Relaxed structures from a DFT study of these cases:
- an N dangling bond (backed by two Si) with Se in place of the N near the interface of SiO2 on Si3N4
- an N dangling bond (backed by two Si) near the interface of SiO2 on Si3N4

They can include metastable forms and reference structures, such as a clean host or a free molecule. Learned potentials proposed many of the starting structures, and made any amorphous part.

A periodic cell (H10N80O75SeSi97, charge -2), relaxed in r2SCAN:
263
Lattice="11.3 0 0 0 11.3 0 0.0291 0.0511 25.4063" pbc="T T T"
O 6.29 10.079 0.059
Si 6.885 8.576 0.208
O 9.018 5.906 0.343
N 1.797 6.458 0.31
Si 3.223 9.682 0.292
O 10.553 10.55 0.273
N 10.722 7.844 0.396
Si 9.74 2.238 0.596
O 4.991 5.897 0.738
N 4.202 8.32 0.772
O 11.177 2.952 0.865
N 1.693 9.225 0.879
Si 1.219 1.987 1.012
Si 6.136 4.794 1.037
N 3.785 11.096 1.045
N 8.405 3.109 1.118
Si 5.523 10.87 1.21
Si 3.492 3.842 1.302
N 6.289 1.013 1.435
Si 10.026 6.609 1.408
O 2.607 2.522 1.624
N 5.107 3.498 1.627
N 9.314 0.865 1.72
N 6.657 7.914 1.784
Si 10.664 11.105 1.839
Si 7.804 1.597 1.866
Si 1.548 6.127 1.948
N 11.228 5.507 1.973
N 0.717 0.857 2.154
N 2.736 4.977 2.31
Si 5.06 8.359 2.338
N 7.152 5.266 2.361
Si 5.553 2.12 2.59
Si 1.342 9.14 2.598
Si 8.102 3.872 2.657
N 5.25 10.002 2.727
N 11.016 9.747 2.819
Si 3.794 10.948 2.844
Si 7.426 6.901 2.946
N 9.18 7.106 2.895
H 10.289 9.056 2.974
N 1.533 7.488 3.095
N 7.122 2.54 3.155
Si 11.024 4.615 3.434
H 3.671 6.817 3.434
N 4.388 1.17 3.501
N 2.426 10.134 3.518
N 9.512 3.876 3.648
N 0.915 3.414 3.695
N 4.436 7.438 3.651
Si 0.743 1.68 3.782
Si 2.45 4.232 3.832
H 9.768 1.819 3.997
N 10.496 1.237 4.379
N 11.199 5.976 4.631
Si 9.708 6.739 4.556
N 6.843 7.374 4.558
N 3.636 3.45 4.687
N 2.004 1.121 4.809
Si 1.438 6.819 4.772
Si 3.591 1.813 4.922
N 2.471 5.536 4.863
N 8.491 5.582 5.121
Si 1.914 10.713 5.113
Si 5.252 7.162 5.152
Si 9.021 4.018 5.363
Se 7.748 2.228 5.668
N 0.327 10.453 5.674
Si 10.234 0.36 5.788
Si 7.802 6.865 5.922
N 9.28 7.815 5.852
N 4.946 5.641 5.979
Si 3.466 4.704 6.094
N 1.873 7.701 6.208
H 10.918 4.786 6.31
N 3.097 10.179 6.28
N 8.887 10.708 6.335
N 4.18 1.543 6.526
N 5.066 8.256 6.545
N 10.178 4.144 6.588
H 5.558 10.664 6.598
Si 3.361 8.536 6.801
Si 9.277 9.115 6.93
Si 4.283 11.213 7.059
N 10.725 0.902 7.308
Si 5.806 5.298 7.443
N 7.032 6.581 7.41
Si 0.343 10.679 7.375
Si 4.344 3.018 7.504
N 2.238 5.179 7.456
Si 7.343 2.469 7.836
N 6.053 3.59 7.785
Si 1.832 6.789 7.756
N 7.686 9.171 7.79
Si 7.917 10.917 7.847
Si 6.319 8.144 7.865
N 10.761 9.319 7.965
N 1.599 0.232 8.177
N 6.714 0.883 8.169
Si 10.254 3.779 8.235
N 0.595 3.168 8.319
N 3.149 7.738 8.342
Si 0.505 1.512 8.445
N 8.904 2.747 8.605
Si 2.008 4.034 8.705
N 4.891 5.594 8.849
N 4.16 11.035 8.796
N 3.342 2.998 8.95
N 0.601 7.005 8.984
N 8.895 11.169 9.237
Si 0.243 8.65 9.32
Si 5.574 0.503 9.515
N 10.213 4.915 9.524
Si 4.262 7.038 9.455
N 5.591 8.156 9.479
Si 2.551 11.055 9.502
H 5.161 4.937 9.569
Si 9.385 1.476 9.656
N 1.676 9.6 9.918
N 11.054 1.291 10.009
H 9.327 4.966 10.004
N 1.675 4.812 10.229
Si 0.242 5.763 10.188
N 6.491 10.586 10.324
N 5.178 1.702 10.535
Si 3.648 2.276 10.543
N 2.324 1.049 10.741
Si 8.039 11.161 10.711
N 10.869 8.727 10.905
Si 5.855 9.129 10.865
N 8.409 1.565 11.041
H 8.761 7.086 11.03
N 3.806 6.517 11.055
Si 0.636 0.905 11.4
Si 2.871 5.038 11.418
Si 1.131 9.258 11.497
N 3.586 3.526 11.815
N 11.128 6.276 11.833
Si 9.944 7.569 11.755
N 4.436 9.194 11.934
O 6.991 8.711 12.003
Si 3.719 7.664 12.327
N 0.878 10.704 12.33
N 8.686 10.742 12.286
N 1.992 8.059 12.449
Si 9.052 1.161 12.54
N 10.746 1.627 12.64
O 2.185 5.476 12.845
O 5.629 4.745 12.947
Si 1.09 6.656 12.948
Si 7.394 9.944 13.027
N 6.059 11.075 13.09
Si 4.521 3.561 13.277
N 9.605 8.176 13.327
Si 4.571 10.27 13.324
H 10.121 9.039 13.474
O 3.218 11.139 13.569
O 8.029 1.627 13.745
O 5.387 2.283 13.727
N 4.644 7.064 13.764
Si 1.651 10.772 13.832
Si 6.002 5.979 13.915
O 7.462 6.751 13.923
Si 6.48 1.161 14.001
Si 0.105 1.928 14.152
O 1.216 3.094 14.183
O 0.754 6.908 14.535
Si 8.41 7.957 14.524
O 0.882 0.599 14.677
O 3.608 3.812 14.669
N 7.55 9.441 14.68
O 1.455 9.464 14.739
N 4.811 9.561 14.922
Si 4.484 7.93 15.245
O 10.287 2.288 15.251
O 6.182 5.186 15.338
Si 2.254 3.317 15.417
O 6.374 0.531 15.524
Si 1.484 8.032 15.46
Si 6.262 10.19 15.639
O 3.006 7.63 15.818
O 9.121 7.773 15.97
O 2.433 1.894 16.252
O 5.578 7.417 16.365
O 1.495 4.36 16.469
Si 6.299 5.998 16.72
Si 10.254 2.015 16.831
O 10.45 5.755 16.834
O 0.797 8.219 16.91
O 8.761 1.539 17.155
Si 9.28 6.793 17.234
O 0.087 0.966 17.282
O 6.161 9.938 17.26
Si 1.696 0.9 17.353
Si 0.192 4.667 17.419
O 7.789 6.138 17.359
O 1.972 10.573 17.473
O 10.586 3.354 17.649
O 5.451 5.138 17.757
Si 1.218 9.255 18.093
O 4.694 2.773 18.331
Si 7.975 1.779 18.532
O 7.282 3.246 18.562
Si 5.84 10.756 18.619
O 6.834 0.698 18.717
O 2.268 1.56 18.729
Si 5.802 3.897 18.709
O 9.673 7.508 18.654
O 11.098 9.72 18.733
O 4.382 0.145 18.759
O 0.601 5.163 18.891
Si 3.838 1.634 19.105
O 2.099 8.408 19.194
Si 9.986 8.847 19.528
O 9.053 1.492 19.695
O 8.57 9.588 19.756
O 6.04 9.836 19.948
O 5.738 4.582 20.166
O 3.852 6.558 20.181
Si 0.756 4.982 20.487
Si 2.524 7.469 20.467
O 3.956 2.122 20.64
O 1.862 3.813 20.674
O 1.341 6.44 20.943
Si 7.388 9.836 20.854
O 10.615 8.727 21.03
Si 4.852 5.603 21.055
Si 8.985 0.983 21.229
O 10.673 4.541 21.267
Si 3.15 3.246 21.475
O 7.683 11.318 21.496
O 10.259 0.052 21.576
O 2.909 8.449 21.708
O 3.996 4.548 21.947
O 5.831 6.52 21.926
O 8.979 2.402 22.016
O 7.307 8.69 21.994
Si 10.851 9.944 22.112
O 1.132 10.248 22.332
Si 10.072 3.538 22.441
O 2.683 2.446 22.769
Si 6.845 7.371 22.849
O 11.319 2.651 22.937
Si 2.194 9.189 22.948
O 8.132 6.458 23.238
O 10.129 9.444 23.458
Si 1.431 2.912 23.65
O 9.375 4.316 23.678
O 1.449 4.599 23.691
O 1.266 8.139 23.767
O 3.669 6.526 23.951
O 3.225 9.802 24.041
Si 8.361 5.346 24.422
N 6.127 7.734 24.351
Si 2.526 5.492 24.546
H 9.692 1.773 24.637
O 1.545 1.827 24.848
O 6.927 4.772 24.961
O 3.327 4.223 25.15
Si 4.704 7.137 25.084
Si 9.974 9.243 25.056
O 8.45 8.871 25.299
Si 1.077 7.974 25.368

A periodic cell (H10N80O75SeSi97, charge -1, net moment 1 μB), relaxed in r2SCAN:
263
Lattice="11.3 0 0 0 11.3 0 0.0291 0.0511 25.4063" pbc="T T T"
O 6.312 10.145 0.087
Si 6.89 8.633 0.223
O 9.032 5.927 0.347
N 1.833 6.505 0.322
Si 3.228 9.757 0.289
O 10.54 10.597 0.286
N 10.743 7.883 0.402
Si 9.746 2.284 0.602
O 4.982 5.966 0.772
N 4.209 8.399 0.797
O 11.179 2.997 0.902
N 1.694 9.291 0.859
Si 1.218 2.026 1.029
Si 6.125 4.856 1.044
N 8.403 3.154 1.107
N 3.79 11.174 1.057
Si 5.525 10.935 1.223
Si 3.499 3.866 1.288
Si 10.042 6.642 1.393
N 6.283 1.077 1.475
O 2.617 2.551 1.637
N 9.315 0.922 1.748
N 5.108 3.559 1.662
N 6.655 7.99 1.816
Si 10.657 11.153 1.845
Si 7.807 1.656 1.877
Si 1.57 6.167 1.946
N 11.252 5.545 1.968
N 0.72 0.9 2.182
N 2.744 4.983 2.316
N 7.158 5.321 2.355
Si 5.063 8.449 2.365
Si 5.566 2.19 2.624
Si 8.116 3.932 2.636
Si 1.337 9.219 2.565
N 11.01 9.798 2.824
N 5.247 10.097 2.757
Si 7.43 6.946 2.937
N 9.188 7.133 2.885
H 10.296 9.086 2.941
Si 3.794 11.056 2.861
N 1.516 7.566 3.068
N 7.137 2.616 3.166
Si 11.039 4.634 3.408
H 3.616 6.985 3.485
N 2.424 10.208 3.49
N 4.373 1.304 3.586
N 9.538 3.889 3.617
N 0.927 3.436 3.715
N 4.446 7.52 3.688
Si 0.768 1.699 3.814
Si 2.432 4.258 3.838
H 9.78 1.753 3.985
N 10.535 1.254 4.425
Si 9.698 6.726 4.526
N 11.202 5.994 4.622
N 6.858 7.374 4.574
N 2.468 5.684 4.722
Si 1.381 6.927 4.722
N 2.028 1.152 4.877
N 3.477 3.535 4.979
Si 3.598 1.873 5.091
N 8.478 5.558 5.08
Si 1.934 10.726 5.097
Si 5.277 7.208 5.167
Si 9.033 4.003 5.326
Se 7.774 2.197 5.619
N 0.367 10.424 5.668
Si 10.293 0.323 5.802
Si 7.82 6.83 5.922
N 9.301 7.762 5.852
Si 3.343 4.989 5.965
N 4.912 5.65 6.031
N 1.882 7.704 6.206
N 3.127 10.141 6.212
H 10.839 4.862 6.326
N 8.958 10.645 6.323
H 5.621 10.697 6.341
N 10.143 4.164 6.588
N 5.104 8.265 6.57
N 4.231 1.532 6.677
Si 3.388 8.527 6.803
Si 9.341 9.052 6.924
Si 4.357 11.119 6.943
N 10.761 0.843 7.34
N 2.297 5.159 7.363
N 7.043 6.531 7.403
Si 0.389 10.634 7.378
Si 5.827 5.254 7.462
Si 1.843 6.788 7.737
Si 7.455 2.407 7.782
N 6.107 3.539 7.764
N 7.748 9.117 7.799
Si 8.045 10.853 7.833
Si 6.365 8.112 7.889
N 10.808 9.266 7.946
N 6.815 0.779 8.045
Si 4.693 2.53 8.115
N 1.656 0.183 8.159
N 0.608 3.133 8.236
Si 10.265 3.735 8.217
N 3.183 7.683 8.319
Si 0.552 1.466 8.475
N 8.959 2.668 8.603
Si 1.97 4.041 8.625
N 4.263 10.771 8.651
N 3.288 3.08 8.894
N 4.908 5.541 8.854
N 0.599 6.945 8.932
Si 5.653 0.304 9.287
Si 0.274 8.601 9.316
N 8.934 11.124 9.277
Si 2.642 10.924 9.432
N 10.212 4.871 9.507
Si 4.293 7.004 9.455
N 5.628 8.115 9.493
H 5.238 4.957 9.614
Si 9.46 1.431 9.719
N 5.125 1.825 9.711
N 1.718 9.513 9.886
N 11.142 1.306 10.053
N 1.69 4.812 10.149
H 9.377 4.796 10.07
Si 0.232 5.729 10.173
Si 3.595 2.24 10.425
N 6.456 10.599 10.362
N 2.571 0.884 10.627
Si 8.039 11.145 10.735
N 10.89 8.694 10.887
Si 5.837 9.101 10.89
N 8.382 1.544 11.037
N 3.829 6.477 11.036
H 8.77 7.072 11.003
Si 2.894 4.992 11.348
Si 0.751 1.06 11.537
Si 1.144 9.262 11.488
N 3.654 3.458 11.708
Si 9.947 7.548 11.744
N 11.126 6.24 11.806
N 4.414 9.156 11.93
O 6.979 8.692 12.001
Si 3.707 7.619 12.323
N 0.911 10.713 12.301
N 8.624 10.732 12.312
N 1.989 8.01 12.419
Si 8.964 1.158 12.591
N 10.584 1.606 12.716
O 2.186 5.404 12.769
Si 1.1 6.603 12.919
O 5.587 4.693 12.957
Si 7.352 9.918 13.05
N 6.002 11.037 13.085
Si 4.465 3.522 13.271
N 9.58 8.148 13.313
Si 4.524 10.223 13.345
H 10.117 8.994 13.489
O 3.2 11.118 13.602
O 5.28 2.2 13.662
O 7.902 1.629 13.757
N 4.62 7.016 13.756
Si 1.616 10.776 13.833
Si 5.979 5.933 13.92
O 7.433 6.715 13.907
Si 6.388 1.113 14.025
Si 0.034 1.919 14.162
O 1.132 3.107 14.217
O 0.76 6.859 14.502
Si 8.384 7.919 14.517
O 3.543 3.781 14.632
O 0.833 0.586 14.683
O 1.423 9.431 14.701
N 7.507 9.401 14.691
N 4.777 9.506 14.927
Si 4.451 7.877 15.244
O 10.253 2.291 15.303
O 6.164 5.146 15.342
Si 2.192 3.3 15.424
Si 1.456 8.006 15.437
O 6.286 0.483 15.537
Si 6.214 10.137 15.665
O 2.973 7.587 15.806
O 9.103 7.736 15.956
O 2.399 1.882 16.255
O 5.555 7.378 16.354
O 1.484 4.356 16.496
Si 6.281 5.965 16.724
O 10.429 5.735 16.85
Si 10.236 2.01 16.872
O 0.772 8.206 16.887
O 8.737 1.539 17.182
Si 9.26 6.775 17.239
O 0.061 0.946 17.313
O 6.117 9.903 17.285
Si 1.669 0.886 17.36
Si 0.178 4.657 17.445
O 7.768 6.118 17.361
O 1.955 10.559 17.458
O 10.589 3.34 17.705
O 5.425 5.119 17.763
Si 1.199 9.241 18.074
O 4.669 2.765 18.353
Si 7.946 1.773 18.553
O 7.252 3.238 18.591
Si 5.812 10.743 18.638
O 6.814 0.678 18.72
O 2.245 1.544 18.736
Si 5.775 3.891 18.731
O 9.639 7.51 18.654
O 11.082 9.706 18.721
O 4.357 0.135 18.785
O 0.592 5.187 18.907
Si 3.81 1.626 19.123
O 2.082 8.4 19.18
Si 9.968 8.849 19.527
O 9.026 1.499 19.716
O 8.558 9.598 19.768
O 6.023 9.833 19.972
O 5.721 4.596 20.181
O 3.85 6.58 20.194
Si 0.746 5.004 20.5
Si 2.516 7.486 20.466
O 3.927 2.125 20.658
O 1.841 3.826 20.696
Si 7.377 9.85 20.865
O 1.341 6.457 20.963
O 10.606 8.744 21.032
Si 4.843 5.621 21.071
Si 8.969 0.995 21.247
O 10.659 4.568 21.282
Si 3.136 3.263 21.485
O 7.669 11.329 21.517
O 10.247 0.07 21.593
O 2.907 8.483 21.698
O 8.971 2.415 22.037
O 3.978 4.57 21.962
O 5.819 6.533 21.958
O 7.301 8.711 22.013
Si 10.846 9.961 22.109
O 1.125 10.274 22.338
Si 10.057 3.56 22.446
O 2.677 2.477 22.794
Si 6.834 7.399 22.864
Si 2.203 9.226 22.939
O 11.308 2.688 22.962
O 8.125 6.494 23.258
O 10.136 9.463 23.469
Si 1.423 2.948 23.661
O 9.355 4.333 23.689
O 1.449 4.636 23.724
O 1.289 8.165 23.767
O 3.685 6.577 23.966
O 3.233 9.849 24.039
Si 8.355 5.375 24.426
N 6.13 7.787 24.376
Si 2.546 5.532 24.542
H 9.72 1.797 24.653
O 1.535 1.868 24.869
O 6.912 4.822 24.977
O 3.36 4.264 25.144
Si 4.704 7.202 25.107
Si 9.981 9.28 25.062
O 8.463 8.901 25.34
Si 1.097 8.016 25.363

A periodic cell (H10N80O75SeSi97, charge +1, net moment 1 μB), relaxed in r2SCAN:
263
Lattice="11.3 0 0 0 11.3 0 0.0291 0.0511 25.4063" pbc="T T T"
O 6.334 10.187 0.137
Si 6.886 8.657 0.229
N 1.844 6.519 0.327
Si 3.224 9.771 0.294
O 10.513 10.615 0.3
O 9.033 5.901 0.361
N 10.741 7.895 0.403
Si 9.675 2.279 0.646
O 4.989 5.976 0.779
N 4.207 8.413 0.803
O 11.105 2.99 0.94
N 1.689 9.302 0.871
Si 1.178 2.049 1.041
Si 6.123 4.859 1.044
N 3.79 11.184 1.087
N 8.306 3.107 1.208
Si 3.493 3.868 1.296
Si 5.518 10.934 1.276
Si 10.043 6.648 1.382
N 6.277 1.069 1.622
O 2.586 2.568 1.649
N 5.107 3.555 1.698
N 9.299 0.905 1.828
N 6.646 8.008 1.825
Si 1.578 6.177 1.945
Si 10.659 11.138 1.853
Si 7.799 1.616 2.002
N 11.259 5.554 1.959
N 0.7 0.91 2.199
N 2.751 4.993 2.33
N 7.135 5.334 2.375
Si 5.046 8.444 2.369
Si 1.328 9.213 2.569
Si 5.505 2.199 2.694
Si 8.098 3.973 2.681
N 11.001 9.793 2.843
N 5.223 10.086 2.8
Si 7.418 6.967 2.936
N 9.179 7.13 2.886
H 10.287 9.075 2.923
Si 3.772 11.044 2.882
N 1.509 7.567 3.078
N 7.109 2.639 3.34
Si 11.05 4.643 3.385
H 3.634 6.926 3.471
N 2.402 10.206 3.509
N 4.333 1.299 3.634
N 9.547 3.895 3.601
N 0.923 3.438 3.721
N 4.43 7.504 3.688
H 9.769 1.513 3.83
Si 0.752 1.704 3.822
Si 2.427 4.259 3.843
N 10.521 1.269 4.452
Si 9.688 6.727 4.518
N 11.188 5.988 4.62
N 6.847 7.369 4.585
N 2.449 5.679 4.735
Si 1.367 6.925 4.724
N 1.982 1.142 4.915
N 3.456 3.527 5.003
Si 3.544 1.866 5.123
N 8.46 5.54 5.083
Si 1.913 10.709 5.105
Si 5.26 7.202 5.162
Si 9.093 4.024 5.293
Se 7.826 2.16 5.525
N 0.352 10.373 5.681
Si 10.304 0.265 5.775
Si 7.804 6.816 5.924
N 9.289 7.742 5.861
Si 3.317 4.986 5.977
N 4.887 5.645 6.033
N 1.857 7.692 6.221
N 3.094 10.126 6.238
H 10.912 4.798 6.292
N 8.931 10.638 6.297
H 5.567 10.661 6.448
N 10.18 4.14 6.562
N 5.078 8.249 6.575
N 4.185 1.516 6.705
Si 3.363 8.505 6.81
Si 9.313 9.041 6.918
Si 4.289 11.107 6.995
N 10.746 0.828 7.306
N 2.272 5.154 7.38
N 7.026 6.513 7.406
Si 0.371 10.607 7.387
Si 5.792 5.257 7.458
Si 7.358 2.4 7.745
N 6.045 3.521 7.723
Si 1.818 6.783 7.752
N 7.713 9.108 7.771
Si 7.986 10.836 7.792
Si 6.338 8.094 7.882
N 6.762 0.783 8.029
N 10.769 9.259 7.962
Si 4.632 2.514 8.128
N 1.639 0.181 8.158
Si 10.241 3.745 8.2
N 0.574 3.135 8.256
N 3.16 7.675 8.337
Si 0.54 1.468 8.412
N 8.904 2.655 8.485
Si 1.938 4.048 8.642
N 4.197 10.799 8.723
N 3.235 3.062 8.91
N 4.889 5.526 8.863
N 0.573 6.931 8.952
N 8.891 11.115 9.218
Si 5.619 0.309 9.313
Si 0.231 8.583 9.325
N 10.193 4.828 9.525
Si 4.281 6.998 9.464
N 5.62 8.11 9.49
Si 2.579 10.934 9.465
Si 9.419 1.41 9.61
H 5.247 4.963 9.627
N 5.064 1.82 9.743
N 1.677 9.521 9.892
N 11.096 1.252 9.975
H 9.29 4.954 9.961
N 1.67 4.795 10.176
Si 0.212 5.709 10.2
N 6.461 10.601 10.343
Si 3.539 2.274 10.458
N 2.397 0.965 10.695
Si 8.046 11.145 10.707
N 10.876 8.668 10.904
Si 5.859 9.092 10.886
N 8.434 1.555 10.985
N 3.828 6.472 11.046
H 8.765 7.036 11.037
Si 0.636 0.842 11.4
Si 2.89 5 11.37
Si 1.146 9.191 11.492
N 3.648 3.464 11.731
N 11.126 6.223 11.832
Si 9.939 7.523 11.777
N 4.445 9.153 11.927
O 7.035 8.71 11.97
Si 3.735 7.617 12.338
N 0.921 10.658 12.297
N 8.692 10.742 12.261
N 2.003 7.984 12.412
Si 9.067 1.161 12.515
N 10.77 1.59 12.607
O 2.189 5.389 12.792
O 5.604 4.73 12.935
Si 1.109 6.588 12.945
Si 7.42 9.924 13.034
N 6.071 11.05 13.049
Si 4.524 3.533 13.272
N 9.596 8.146 13.332
Si 4.59 10.234 13.334
H 10.176 8.957 13.531
O 3.24 11.118 13.531
O 5.394 2.229 13.6
O 8.025 1.628 13.691
N 4.638 7.035 13.762
Si 1.679 10.734 13.824
Si 6 5.95 13.927
O 7.448 6.74 13.913
Si 6.49 1.132 13.979
Si 0.112 1.89 14.146
O 1.218 3.059 14.169
O 0.796 6.86 14.524
Si 8.402 7.93 14.544
O 0.888 0.552 14.643
O 3.604 3.754 14.63
O 1.501 9.403 14.688
N 7.554 9.43 14.677
N 4.826 9.535 14.913
O 10.268 2.225 15.213
O 6.18 5.149 15.337
Si 4.497 7.904 15.255
Si 2.246 3.285 15.419
O 6.371 0.518 15.491
Si 1.506 7.995 15.468
Si 6.265 10.175 15.657
O 3.027 7.596 15.833
O 9.12 7.764 15.977
O 2.425 1.866 16.239
O 5.625 7.399 16.332
O 1.511 4.354 16.445
Si 6.321 5.969 16.723
Si 10.242 2.004 16.811
O 10.488 5.777 16.831
O 0.802 8.223 16.894
O 8.742 1.558 17.14
Si 9.297 6.783 17.248
O 0.079 0.959 17.261
O 7.815 6.101 17.342
O 6.138 9.945 17.264
Si 1.686 0.894 17.369
Si 0.209 4.665 17.409
O 1.969 10.571 17.465
O 10.589 3.359 17.59
O 5.45 5.147 17.765
Si 1.216 9.255 18.092
O 4.674 2.797 18.364
Si 7.965 1.796 18.527
O 7.268 3.259 18.571
Si 5.824 10.774 18.629
O 6.831 0.704 18.699
O 2.252 1.574 18.732
Si 5.792 3.913 18.735
O 9.669 7.506 18.666
O 11.093 9.714 18.724
O 4.369 0.165 18.767
O 0.617 5.135 18.889
Si 3.819 1.65 19.128
O 2.103 8.414 19.188
Si 9.982 8.854 19.534
O 9.052 1.512 19.683
O 8.566 9.593 19.762
O 6.032 9.852 19.952
O 5.74 4.611 20.188
O 3.858 6.582 20.208
Si 0.753 5 20.49
Si 2.525 7.49 20.472
O 3.929 2.126 20.669
O 1.846 3.828 20.722
O 1.336 6.461 20.938
Si 7.382 9.864 20.85
O 10.617 8.76 21.041
Si 4.852 5.624 21.082
Si 8.977 1.012 21.217
O 10.662 4.577 21.275
O 7.679 0.047 21.488
Si 3.145 3.264 21.502
O 10.255 0.091 21.582
O 2.906 8.485 21.709
O 8.966 2.43 22.01
O 3.992 4.568 21.975
O 5.82 6.539 21.979
O 7.293 8.735 22.012
Si 10.852 9.985 22.106
O 1.129 10.296 22.349
Si 10.047 3.572 22.43
O 2.674 2.482 22.814
Si 6.831 7.427 22.863
Si 2.204 9.242 22.939
O 11.287 2.7 22.977
O 8.124 6.528 23.28
O 10.136 9.493 23.471
Si 1.407 2.96 23.657
O 9.337 4.336 23.684
O 1.448 4.644 23.744
O 1.29 8.181 23.772
O 3.691 6.585 23.972
O 3.229 9.865 24.052
Si 8.352 5.389 24.416
N 6.126 7.821 24.383
Si 2.555 5.538 24.544
H 9.608 1.802 24.698
O 1.495 1.899 24.889
O 6.924 4.814 24.993
Si 4.706 7.215 25.107
Si 9.974 9.29 25.055
O 3.377 4.276 25.157
Si 1.098 8.025 25.361
O 8.462 8.904 25.354
